Relaxed surfaces of Zn5Ga12O2N14 (Pm)

Miller indices refer to the conventional cell with roughly a = 24.1 Å, b = 3.2 Å, c = 5.2 Å, beta = 97.5°. A slab's termination, or an adsorbate's site, needn't be the most stable one. Unless it was free, the lattice is the bulk crystal's, which may come from another functional.

A (100) slab (12 Ga, 14 N, 2 O and 5 Zn atoms), relaxed in r2SCAN with the first 17 atoms held:
33
Lattice="3.2157 0 0 0 5.2343 0 0 0 35.8054" pbc="T T F"
N 1.608 4.899 12.433
Ga 1.608 1.561 12.454
Zn 0 4.103 13.094
N 0 2.176 13.392
Zn 0 1.564 15.103
N 0 0.952 16.813
Zn 0 4.26 17.109
Ga 1.608 1.568 17.75
N 1.608 3.463 17.77
N 1.608 0.85 19.579
Ga 1.608 4.112 19.601
Ga 0 1.505 20.486
N 0 3.468 20.503
N 0 0.849 22.34
Ga 0 4.116 22.348
Ga 1.608 1.544 23.184
N 1.608 3.467 23.217
N 1.608 4.909 7
Ga 1.608 1.471 7.245
N 0 2.306 7.849
Ga 0 4.27 7.764
N 0 4.893 9.692
Ga 0 1.61 9.754
N 1.608 2.286 10.622
Ga 1.608 4.264 10.585
O 1.608 0.939 25.013
Zn 1.608 4.121 25.085
Zn 0 1.569 25.971
O 0 3.587 26.089
N 0 1.511 28
Ga 0 3.431 28.095
Ga 1.608 0.664 28.444
N 1.608 4.118 28.723

A (100) slab (24 Ga, 28 N, 4 O and 10 Zn atoms), relaxed in r2SCAN with the first 40 atoms held:
66
Lattice="5.2343 0 0 0 6.4313 0 0 0 35.9446" pbc="T T F"
N 4.248 1.608 11.447
N 4.248 4.824 11.447
Ga 2.277 1.608 11.468
Ga 2.277 4.824 11.468
N 1.633 0 12.371
Ga 4.904 0 12.353
N 1.633 3.216 12.371
Ga 4.904 3.216 12.353
Ga 2.28 0 14.215
N 4.248 0 14.208
Ga 2.28 3.216 14.215
N 4.248 3.216 14.208
N 1.632 1.608 15.084
Ga 4.943 1.608 15.051
N 1.632 4.824 15.084
Ga 4.943 4.824 15.051
Zn 2.283 1.608 16.939
O 4.338 1.608 16.871
Zn 2.283 4.824 16.939
O 4.338 4.824 16.871
Zn 4.844 0 17.908
Zn 4.844 3.216 17.908
O 1.793 0 17.979
O 1.793 3.216 17.979
Ga 1.603 0 19.874
N 4.893 0 19.859
Ga 1.603 3.216 19.874
N 4.893 3.216 19.859
N 2.286 1.608 20.703
Ga 4.244 1.608 20.699
N 2.286 4.824 20.703
Ga 4.244 4.824 20.699
Ga 1.62 1.608 22.557
N 4.893 1.608 22.552
Ga 1.62 4.824 22.557
N 4.893 4.824 22.552
Ga 4.247 0 23.446
Ga 4.247 3.216 23.446
N 2.278 0 23.452
N 2.278 3.216 23.452
Zn 4.854 3.671 6.94
Zn 4.854 5.976 6.94
N 4.343 0.022 8.666
N 4.343 3.194 8.666
Zn 2.419 0.005 8.982
Zn 2.419 3.211 8.982
N 1.624 1.608 9.641
Ga 4.965 1.608 9.595
N 1.621 4.824 9.635
Ga 4.96 4.824 9.633
Ga 1.632 0 25.306
N 4.898 0 25.281
Ga 1.632 3.216 25.306
N 4.898 3.216 25.281
N 2.283 1.608 26.184
Ga 4.251 1.608 26.187
N 2.283 4.824 26.184
Ga 4.251 4.824 26.187
N 4.923 1.608 28.018
N 4.923 4.824 28.018
Ga 1.615 1.608 28.095
Ga 1.615 4.824 28.095
Zn 4.127 0 28.716
Zn 4.127 3.216 28.716
N 2.257 0 28.86
N 2.257 3.216 28.86

A (410) slab (48 Ga, 56 N, 8 O and 20 Zn atoms), relaxed in r2SCAN with the first 64 atoms held:
132
Lattice="5.2343 0 0 1.8356 26.9785 0 0 0 24.3342" pbc="T T F"
N 2.176 17.809 9.939
N 2.278 14.612 10.034
Ga 4.248 14.591 10.022
N 2.278 11.422 10.132
Ga 4.247 11.416 10.13
N 2.286 8.239 10.235
Ga 4.244 8.235 10.233
Zn 4.844 5.015 10.316
O 1.793 5.077 10.35
Ga 4.943 1.738 10.367
N 1.632 1.767 10.383
N 3.468 25.593 10.503
Ga 6.74 25.578 10.494
Ga 1.568 22.406 10.603
N 3.463 22.424 10.613
Zn 1.564 19.313 10.754
Ga 1.561 16.218 10.905
N 4.899 16.199 10.895
Ga 1.626 13.042 11.012
N 4.896 13.029 11.004
Ga 1.62 9.868 11.119
N 4.893 9.864 11.117
O 4.338 3.337 11.235
N 4.893 6.73 11.246
Zn 2.283 3.397 11.267
Ga 1.603 6.743 11.253
Ga 2.28 0.236 11.382
N 4.248 0.229 11.378
Ga 4.112 24.033 11.486
N 6.084 24.014 11.475
N 6.186 20.816 11.57
Zn 4.26 21.076 11.711
Zn 4.103 16.014 12.623
Ga 4.248 13.058 12.849
N 2.176 16.276 12.766
N 2.278 13.078 12.86
N 2.278 9.888 12.959
Ga 4.247 9.883 12.956
Zn 4.844 3.482 13.142
N 2.286 6.705 13.062
Ga 4.244 6.702 13.06
N 1.632 0.233 13.21
Ga 4.943 0.205 13.194
O 1.793 3.544 13.176
Ga 6.74 24.044 13.321
N 3.468 24.06 13.329
Ga 1.568 20.873 13.43
N 3.463 20.891 13.439
Zn 1.564 17.78 13.581
Ga 1.561 14.685 13.731
N 4.899 14.666 13.721
Ga 1.626 11.509 13.838
N 4.896 11.496 13.831
Ga 1.62 8.335 13.946
N 4.893 8.331 13.944
O 4.338 1.804 14.062
Zn 2.283 1.864 14.094
Ga 1.603 5.21 14.08
N 4.893 5.197 14.073
Ga 4.116 25.682 14.209
N 6.083 25.675 14.205
Ga 4.112 22.5 14.312
N 6.084 22.481 14.302
N 6.186 19.283 14.397
N 2.129 19.425 7.07
Zn 3.902 19.071 7.211
N 2.308 16.17 7.291
N 2.298 9.778 7.431
N 2.298 12.961 7.36
Ga 4.114 16.12 7.448
N 1.648 3.296 7.578
O 1.736 6.604 7.566
Ga 4.095 12.945 7.571
N 1.612 0.136 7.708
Zn 5.032 6.485 7.719
Ga 4.093 9.768 7.677
N 3.466 23.962 7.655
Ga 5.113 3.244 7.829
Ga 5.053 0.118 7.933
Zn 1.57 20.926 7.852
N 4.941 17.745 7.976
Ga 1.6 17.791 7.98
Ga 1.694 23.947 8.012
Ga 1.667 14.578 8.105
N 4.94 14.554 8.13
Ga 1.66 11.389 8.199
N 4.934 11.387 8.242
Zn 2.26 4.938 8.339
O 4.301 4.845 8.358
Ga 1.663 8.287 8.371
N 4.922 8.274 8.41
Ga 2.248 1.745 8.475
N 4.207 1.737 8.522
Ga 4.081 25.541 8.53
N 6.046 25.539 8.617
N 6.139 22.381 8.735
Zn 4.203 22.646 8.823
Zn 4.101 17.568 9.812
Zn 4.26 19.52 14.521
Zn 4.159 14.443 15.512
N 2.224 14.71 15.6
N 2.319 11.551 15.716
N 2.326 8.374 15.822
Ga 4.282 11.548 15.806
N 2.342 5.205 15.917
Ga 4.29 8.372 15.866
Ga 4.299 5.197 15.967
Zn 4.439 2.009 16.136
O 2.257 2.085 16.106
N 3.407 25.669 16.064
Ga 6.717 25.657 16.088
N 3.416 22.524 16.205
Ga 6.689 22.508 16.234
Ga 1.436 13.14 16.321
Ga 1.483 9.985 16.392
Ga 1.525 19.295 16.356
N 3.419 19.337 16.356
Ga 1.483 6.817 16.512
Zn 1.557 16.162 16.485
Ga 1.472 3.67 16.598
N 4.924 9.976 16.621
Zn 2.38 0.266 16.733
N 4.923 6.816 16.733
N 4.898 13.128 16.678
Ga 4.253 24.137 16.758
O 4.288 0.25 16.87
N 4.936 3.662 16.871
Ga 4.243 20.96 16.887
N 6.05 20.916 17.046
N 6.051 24.13 16.978
Zn 4.457 18.01 17.122
N 6.231 17.663 17.268

A (310) slab (48 Ga, 56 N, 8 O and 20 Zn atoms), relaxed in r2SCAN with the first 49 atoms held:
132
Lattice="5.2343 0 0 1.8356 25.6019 0 0 0 26.3629" pbc="T T F"
N 2.278 12.843 10.959
Ga 4.247 12.838 10.956
Ga 1.561 17.696 11.197
N 4.899 17.676 11.189
N 2.286 9.691 11.412
Ga 4.244 9.688 11.411
N 6.186 22.339 11.35
Zn 4.26 22.614 11.462
N 4.896 14.537 11.648
Ga 1.626 14.551 11.654
Zn 4.844 6.496 11.848
O 1.793 6.562 11.875
Ga 1.62 11.409 12.111
N 4.893 11.404 12.109
Ga 4.943 3.245 12.261
N 1.632 3.275 12.274
Ga 1.603 8.318 12.589
N 4.893 8.304 12.583
Ga 4.904 0.139 12.734
N 1.633 0.156 12.741
O 4.338 4.93 12.947
Zn 4.103 17.683 12.927
Zn 2.283 4.993 12.973
N 2.176 17.959 13.04
N 3.463 22.62 13.2
Ga 6.802 22.601 13.192
Ga 2.28 1.864 13.436
N 4.248 1.857 13.433
N 2.278 14.791 13.487
Ga 4.248 14.77 13.478
Zn 1.564 19.543 13.684
N 2.278 11.632 13.937
Ga 4.247 11.626 13.935
Ga 4.112 24.316 13.89
N 6.084 24.296 13.882
Ga 1.561 16.484 14.175
N 4.899 16.464 14.167
N 6.186 21.128 14.329
N 2.286 8.48 14.391
Ga 4.244 8.476 14.389
Zn 4.26 21.402 14.44
Ga 1.626 13.34 14.632
N 4.896 13.326 14.626
Zn 4.844 5.285 14.827
O 1.793 5.35 14.854
Ga 1.62 10.197 15.089
N 4.893 10.193 15.088
Ga 4.943 2.033 15.24
N 1.632 2.064 15.252
N 2.124 20.459 7.013
N 3.446 25.128 7.096
Zn 3.895 20.114 7.2
Ga 6.897 25.185 7.471
N 2.3 17.246 7.621
Zn 6.809 22.048 7.609
Ga 4.106 17.211 7.791
Ga 2.381 0.927 8.045
N 4.206 1.147 7.987
N 2.292 14.074 8.048
Ga 1.592 18.939 8.105
N 4.933 18.888 8.115
Ga 4.09 14.085 8.263
N 6.158 23.6 8.311
Zn 4.211 23.837 8.356
N 2.295 10.91 8.456
Ga 1.654 15.76 8.611
Ga 4.091 10.93 8.701
N 4.928 15.74 8.659
O 1.733 7.767 8.944
Ga 1.655 12.597 9.041
Zn 5.028 7.671 9.105
N 4.93 12.601 9.086
N 1.645 4.466 9.305
Ga 5.105 4.447 9.571
Ga 1.662 9.532 9.555
N 4.921 9.526 9.593
N 1.615 1.363 9.77
Ga 4.892 1.361 9.751
O 4.304 6.109 9.917
Zn 2.261 6.189 9.879
Zn 4.095 18.917 9.961
N 2.166 19.18 10.045
N 3.467 23.812 10.167
Ga 6.79 23.805 10.191
Ga 2.266 3.081 10.427
N 4.218 3.057 10.471
N 2.269 16.01 10.532
Ga 4.221 15.987 10.553
Zn 1.583 20.772 10.682
Ga 4.112 25.501 10.911
N 6.083 25.497 10.918
Ga 1.588 7.106 15.508
N 4.891 7.088 15.54
N 3.461 24.51 15.714
Ga 6.727 24.517 15.696
O 4.351 3.713 15.897
Zn 2.323 3.772 15.893
Zn 4.159 16.439 15.972
N 2.223 16.714 16.032
Ga 1.554 21.289 16.219
N 3.441 21.344 16.213
Ga 2.279 0.626 16.368
N 4.242 0.629 16.393
N 2.318 13.585 16.495
Ga 4.281 13.593 16.584
Zn 1.566 18.252 16.768
N 6.066 23.015 16.831
N 2.325 10.438 16.948
Ga 1.435 15.231 16.92
Ga 4.101 23.045 16.888
Ga 4.288 10.442 16.995
Zn 4.455 20.142 17.178
N 2.339 7.296 17.35
Ga 1.482 12.102 17.34
N 4.897 15.26 17.276
Ga 4.294 7.296 17.424
N 6.239 19.836 17.375
N 4.923 12.12 17.568
Ga 1.482 8.954 17.788
O 2.268 4.214 17.884
Zn 4.428 4.151 17.959
N 4.922 8.985 18.015
N 1.578 0.829 18.234
Ga 1.475 5.841 18.19
Ga 4.888 0.854 18.273
N 4.942 5.871 18.485
Ga 6.845 23.553 18.512
Zn 2.367 2.472 18.711
N 3.423 23.299 18.662
O 4.28 2.483 18.876
Ga 4.225 24.915 19.076
N 6.035 25.008 19.32

A (110) slab (48 Ga, 56 N, 8 O and 20 Zn atoms), relaxed in r2SCAN with the first 52 atoms held:
132
Lattice="5.2343 0 0 1.8356 23.9318 0 0 0 26.471" pbc="T T F"
N 1.632 7.393 10.891
Ga 4.943 7.36 10.887
Zn 2.283 9.23 11.14
O 4.338 9.163 11.131
Zn 4.103 21.077 11.124
N 2.176 21.373 11.164
Zn 6.799 23.068 11.394
N 4.35 0.831 11.624
N 2.286 12.96 11.646
Ga 4.244 12.956 11.646
Zn 2.424 1.124 11.664
Ga 1.62 14.797 11.895
N 4.893 14.793 11.895
N 1.633 4.487 12.12
Ga 4.904 4.47 12.117
Ga 2.28 6.315 12.368
N 4.248 6.308 12.367
N 2.278 18.416 12.386
Ga 4.248 18.393 12.383
Ga 1.561 20.227 12.631
N 4.899 20.206 12.629
O 1.793 10.044 12.873
Zn 4.844 9.974 12.864
Ga 1.603 11.923 13.128
N 4.893 11.908 13.126
Ga 4.966 1.543 13.343
N 1.628 1.563 13.346
Ga 2.277 3.377 13.592
N 4.248 3.356 13.589
N 2.278 15.468 13.609
Ga 4.247 15.462 13.608
Ga 1.626 17.295 13.856
N 4.896 17.28 13.854
Ga 4.943 6.928 14.073
N 1.632 6.96 14.078
O 4.338 8.731 14.318
Zn 2.283 8.798 14.327
Zn 4.103 20.645 14.311
N 2.176 20.941 14.351
Zn 6.799 22.635 14.581
N 4.35 0.399 14.81
N 2.286 12.528 14.833
Ga 4.244 12.524 14.832
Zn 2.424 0.692 14.85
Ga 1.62 14.365 15.082
N 4.893 14.361 15.081
Ga 4.904 4.038 15.304
N 1.633 4.055 15.306
Ga 2.28 5.883 15.554
N 4.248 5.876 15.553
N 2.278 17.984 15.572
Ga 4.248 17.961 15.569
N 1.608 2.466 6.809
Ga 5.059 2.622 7.158
N 4.202 4.262 7.265
N 2.307 16.353 7.284
Ga 2.379 4.062 7.372
Ga 4.115 16.497 7.504
N 4.929 18.155 7.521
N 1.62 7.807 7.695
Ga 1.507 17.958 7.728
N 2.126 21.858 7.89
Ga 5.077 7.954 7.989
O 4.295 9.606 7.986
Zn 2.394 9.475 8.098
Zn 6.802 23.549 8.061
Zn 3.907 21.607 8.16
N 4.321 1.293 8.367
Zn 2.373 1.536 8.352
N 2.298 13.384 8.486
Ga 1.644 15.155 8.626
Ga 4.098 13.494 8.736
N 4.918 15.204 8.683
N 1.612 4.918 8.934
Ga 4.886 4.929 8.913
Ga 2.261 6.737 9.141
N 4.22 6.746 9.188
N 2.288 18.912 9.211
Ga 4.252 18.865 9.163
N 4.919 20.679 9.392
Ga 6.807 20.74 9.373
Zn 4.864 10.416 9.651
O 1.782 10.477 9.676
N 4.922 12.336 9.947
Ga 1.627 12.359 9.906
N 1.632 1.964 10.112
Ga 4.954 1.965 10.134
Ga 2.276 3.788 10.409
N 4.248 3.786 10.415
N 2.271 15.911 10.423
Ga 4.236 15.926 10.46
Ga 1.633 17.734 10.686
N 4.897 17.739 10.665
Ga 1.57 19.804 15.841
N 4.893 19.791 15.857
O 1.799 9.601 16.069
Zn 4.796 9.555 16.06
Ga 1.595 11.468 16.27
N 4.89 11.479 16.315
Ga 4.952 1.034 16.602
N 1.605 1.098 16.579
Ga 2.264 2.916 16.805
N 4.233 2.865 16.772
N 2.309 15.028 16.787
Ga 4.268 15.023 16.832
N 4.914 16.84 17.042
Ga 1.638 16.838 17.063
N 1.596 6.523 17.273
Ga 4.908 6.519 17.301
Zn 2.217 8.327 17.521
O 4.317 8.296 17.495
Zn 4.15 20.228 17.615
N 2.202 20.478 17.609
Zn 2.617 0.176 17.816
Zn 6.79 22.155 17.915
N 2.327 12.103 18.022
Ga 1.489 13.83 18.008
Ga 4.288 12.16 18.1
N 6.234 23.847 18.083
N 4.922 13.942 18.233
Ga 5.013 3.798 18.272
N 1.594 3.595 18.472
Ga 2.39 5.27 18.471
Ga 4.145 17.703 18.601
N 4.205 5.417 18.693
N 2.322 17.504 18.713
Ga 6.702 19.146 18.815
Zn 4.18 9.388 19.163
Ga 1.472 10.846 19.183
N 4.917 19.298 19.159
O 2.269 9.221 19.264
N 4.947 11.041 19.508

A (210) slab (48 Ga, 56 N, 8 O and 20 Zn atoms), relaxed in r2SCAN with the first 48 atoms held:
132
Lattice="5.2343 0 0 1.8356 24.5714 0 0 0 26.203" pbc="T T F"
N 2.286 11.991 10.907
Ga 4.244 11.988 10.906
N 1.628 0.47 11.115
Ga 4.966 0.45 11.109
Ga 1.62 13.781 11.393
N 4.893 13.776 11.391
Zn 4.103 20.108 11.443
N 2.176 20.396 11.521
Ga 2.277 2.237 11.594
N 4.248 2.216 11.588
O 1.793 8.941 11.746
Zn 4.844 8.873 11.728
Zn 6.799 22.046 11.968
Ga 1.603 10.771 12.242
N 4.893 10.756 12.238
N 2.278 17.306 12.349
Ga 4.248 17.283 12.342
N 6.186 23.697 12.416
N 1.632 5.727 12.54
Ga 4.943 5.695 12.532
Zn 4.26 23.983 12.493
N 4.899 19.049 12.821
Ga 1.561 19.069 12.827
Zn 2.283 7.517 13.026
O 4.338 7.451 13.008
N 2.278 14.224 13.179
Ga 4.247 14.218 13.177
N 1.633 2.687 13.382
Ga 4.904 2.67 13.377
Ga 1.626 16.003 13.661
N 4.896 15.989 13.657
Ga 2.28 4.468 13.865
N 4.248 4.46 13.863
N 2.286 11.15 14.011
Ga 4.244 11.146 14.01
N 3.463 24.2 14.218
Ga 6.802 24.18 14.213
Ga 1.62 12.939 14.496
N 4.893 12.935 14.495
Zn 4.103 19.266 14.546
N 2.176 19.554 14.624
Ga 2.277 1.395 14.697
N 4.248 1.375 14.692
Zn 4.844 8.031 14.831
O 1.793 8.1 14.85
Zn 6.799 21.205 15.072
Ga 1.603 9.929 15.346
N 4.893 9.914 15.342
N 2.302 15.927 7.024
N 1.614 4.388 7.17
Ga 4.11 16.042 7.261
Ga 5.044 4.496 7.441
N 4.923 17.685 7.491
N 4.223 6.138 7.713
Ga 1.502 17.46 7.67
N 2.293 12.836 7.829
N 1.638 1.281 7.862
Ga 2.408 5.899 7.879
Ga 4.089 12.91 8.079
Ga 5.101 1.376 8.232
Ga 1.639 14.565 8.203
Ga 2.27 3.005 8.33
N 4.914 14.609 8.262
N 2.117 21.309 8.347
N 4.234 3.059 8.452
Zn 3.9 21.023 8.574
O 1.721 9.766 8.691
Zn 6.795 22.957 8.753
Zn 5.005 9.701 8.851
Ga 1.653 11.597 9.081
N 4.915 11.604 9.121
Ga 4.247 18.171 9.212
N 4.311 0.008 9.293
Zn 2.373 0.285 9.32
N 2.284 18.213 9.265
Ga 4.941 6.55 9.427
N 1.623 6.586 9.474
N 4.914 19.942 9.673
Ga 1.567 20 9.664
O 4.317 8.283 9.913
Zn 2.279 8.385 9.889
N 2.269 15.081 10.081
Ga 4.233 15.087 10.117
N 1.642 3.506 10.249
Ga 4.915 3.524 10.304
Ga 1.631 16.852 10.575
N 4.895 16.861 10.554
Ga 2.278 5.276 10.778
N 4.247 5.3 10.776
N 2.28 16.472 15.436
Ga 4.25 16.466 15.444
N 6.196 22.854 15.54
N 1.62 4.878 15.64
Ga 4.931 4.88 15.611
Zn 4.263 23.125 15.598
Ga 1.573 18.239 15.952
N 4.896 18.232 15.975
O 4.339 6.61 16.112
Zn 2.3 6.652 16.097
N 2.312 13.384 16.273
Ga 4.272 13.373 16.314
N 1.598 1.848 16.481
Ga 4.878 1.802 16.517
Ga 1.641 15.146 16.772
N 4.916 15.15 16.754
N 4.212 3.61 16.936
Ga 2.258 3.611 16.989
N 2.34 10.331 17.14
Ga 4.299 10.351 17.191
Ga 1.492 12.052 17.339
Ga 6.764 23.33 17.443
N 3.423 23.379 17.429
Ga 2.4 0.52 17.557
N 4.924 12.111 17.56
N 4.215 0.506 17.727
Zn 4.151 18.434 17.775
N 2.204 18.679 17.791
O 2.266 7.309 18.047
Zn 4.361 7.313 18.126
Ga 1.478 8.967 18.137
Zn 1.55 20.303 18.301
N 4.945 9.064 18.42
Ga 4.148 15.801 18.412
Ga 5.049 4.275 18.505
N 2.325 15.59 18.496
Zn 4.459 22.266 18.482
N 1.582 3.972 18.739
N 6.231 21.952 18.706
Ga 1.469 17.203 18.816
Zn 2.358 5.621 19.105
N 4.919 17.308 19.18
O 4.269 5.728 19.254

A (010) slab (48 Ga, 56 N, 8 O and 20 Zn atoms), relaxed in r2SCAN with the first 66 atoms held:
132
Lattice="5.2343 0 0 1.8356 23.7148 0 0 0 25.1948" pbc="T T F"
Zn 4.963 0 10.186
N 4.35 1.71 10.186
Zn 2.424 2.006 10.186
N 1.633 5.401 10.186
Ga 4.904 5.383 10.186
Ga 2.28 7.245 10.186
N 4.248 7.238 10.186
Zn 4.844 10.938 10.186
O 1.793 11.008 10.186
Ga 1.603 12.904 10.186
N 4.893 12.889 10.186
N 2.278 16.482 10.186
Ga 4.247 16.476 10.186
Ga 1.626 18.326 10.186
N 4.896 18.31 10.186
Zn 4.103 21.706 10.186
N 2.176 22.005 10.186
Ga 4.966 2.647 11.794
N 1.628 2.667 11.794
Ga 2.277 4.498 11.794
N 4.248 4.476 11.794
N 1.632 8.114 11.794
Ga 4.943 8.081 11.794
O 4.338 9.901 11.794
Zn 2.283 9.969 11.794
N 2.286 13.733 11.794
Ga 4.244 13.729 11.794
Ga 1.62 15.587 11.794
N 4.893 15.582 11.794
N 2.278 19.239 11.794
Ga 4.248 19.215 11.794
N 4.899 21.045 11.794
Ga 6.795 21.066 11.794
Zn 4.963 0 13.401
N 4.35 1.71 13.401
Zn 2.424 2.006 13.401
N 1.633 5.401 13.401
Ga 4.904 5.383 13.401
Ga 2.28 7.245 13.401
N 4.248 7.238 13.401
Zn 4.844 10.938 13.401
O 1.793 11.008 13.401
Ga 1.603 12.904 13.401
N 4.893 12.889 13.401
N 2.278 16.482 13.401
Ga 4.247 16.476 13.401
Ga 1.626 18.326 13.401
N 4.896 18.31 13.401
Zn 4.103 21.706 13.401
N 2.176 22.005 13.401
Ga 4.966 2.647 15.009
N 1.628 2.667 15.009
Ga 2.277 4.498 15.009
N 4.248 4.476 15.009
N 1.632 8.114 15.009
Ga 4.943 8.081 15.009
O 4.338 9.901 15.009
Zn 2.283 9.969 15.009
N 2.286 13.733 15.009
Ga 4.244 13.729 15.009
Ga 1.62 15.587 15.009
N 4.893 15.582 15.009
N 2.278 19.239 15.009
Ga 4.248 19.215 15.009
N 4.899 21.045 15.009
Ga 6.795 21.066 15.009
Zn 4.963 0 6.775
N 4.383 1.7 6.854
N 4.875 12.923 6.923
N 2.145 22.015 6.856
N 1.598 5.383 6.992
N 4.214 7.208 7.015
O 1.74 10.989 6.978
N 2.317 16.499 7.018
N 4.934 18.316 7
Zn 4.84 11.04 7.137
Zn 2.602 1.89 7.173
Ga 5.015 5.539 7.21
Ga 2.395 7.041 7.224
Ga 1.475 12.782 7.191
Ga 4.136 16.658 7.211
Ga 1.517 18.161 7.219
Zn 3.924 21.82 7.175
N 1.6 2.645 8.531
Ga 4.945 2.578 8.482
Ga 2.264 4.471 8.545
Ga 4.929 8.088 8.547
Zn 2.262 9.977 8.524
Ga 4.26 13.723 8.526
Ga 1.631 15.578 8.547
Ga 4.262 19.236 8.542
N 4.927 21.063 8.531
Ga 6.816 21.132 8.482
N 4.233 4.423 8.575
N 1.614 8.133 8.578
O 4.314 9.888 8.569
N 2.312 13.744 8.581
N 4.913 15.564 8.581
N 2.295 19.29 8.576
N 1.614 5.401 16.628
Ga 4.889 5.405 16.647
N 4.222 7.241 16.614
O 1.793 10.995 16.641
Ga 1.627 12.877 16.649
N 4.914 12.878 16.62
N 2.295 16.492 16.618
Ga 4.258 16.503 16.65
Ga 1.638 18.312 16.647
N 4.912 18.318 16.633
Zn 4.962 0.002 16.714
N 4.331 1.705 16.656
Zn 2.381 1.979 16.687
Ga 2.262 7.233 16.659
Zn 4.838 10.949 16.653
Zn 4.143 21.742 16.682
N 2.194 22.015 16.654
Ga 5.063 2.858 18.046
Ga 2.382 4.325 18.044
Ga 5.08 8.278 17.964
Ga 4.125 13.937 17.983
Ga 1.501 15.403 17.995
Ga 4.139 19.402 18.045
Ga 6.697 20.864 18.045
Zn 2.395 9.794 18.074
N 4.206 4.495 18.177
N 1.621 8.087 18.241
O 4.296 9.91 18.195
N 2.313 13.741 18.201
N 4.923 15.598 18.209
N 2.317 19.228 18.179
N 4.911 21.065 18.35
N 1.614 2.659 18.353
